Relaxed crystal structures

SrTc4As2 (Cmmm), relaxed in r2SCAN:
{"group": "Cmmm", "cell": {"a": 4.131, "b": 15.182, "c": 4.064}, "sites": [["Sr", "2a", 0, 0, 0], ["Tc", "4i", 0, 0.2976, 0], ["Tc", "4j", 0, 0.1962, 0.5], ["As", "4j", 0, 0.4022, 0.5]]}

ZrNbTc (I4mm), relaxed in r2SCAN:
{"group": "I4mm", "cell": {"a": 3.239, "c": 10.247}, "sites": [["Zr", "2a", 0, 0, 0], ["Nb", "2a", 0, 0, 0.3094], ["Tc", "2a", 0, 0, 0.6675]]}

ZrNbTc (P4/nmm), relaxed in r2SCAN:
{"group": "P4/nmm", "origin": 2, "cell": {"a": 3.232, "c": 10.325}, "sites": [["Zr", "2c", 0.25, 0.25, 0.1041], ["Nb", "2c", 0.25, 0.25, 0.4122], ["Tc", "2c", 0.25, 0.25, 0.7314]]}

ScTcAl (Imma), relaxed in r2SCAN:
{"group": "Imma", "cell": {"a": 5.207, "b": 5.304, "c": 7.392}, "sites": [["Sc", "4e", 0, 0.25, 0.6168], ["Tc", "4c", 0.25, 0.25, 0.25], ["Al", "4a", 0, 0, 0]]}

Hf3Tc2Tl (P4/mmm), relaxed in r2SCAN:
{"group": "P4/mmm", "cell": {"a": 3.335, "c": 10.211}, "sites": [["Hf", "1a", 0, 0, 0], ["Hf", "2g", 0, 0, 0.3035], ["Tc", "2h", 0.5, 0.5, 0.163], ["Tl", "1d", 0.5, 0.5, 0.5]]}

TiTc2Bi (Fm-3m), relaxed in r2SCAN:
{"group": "Fm-3m", "cell": {"a": 6.414}, "sites": [["Ti", "4a", 0, 0, 0], ["Tc", "8c", 0.25, 0.25, 0.25], ["Bi", "4b", 0.5, 0.5, 0.5]]}
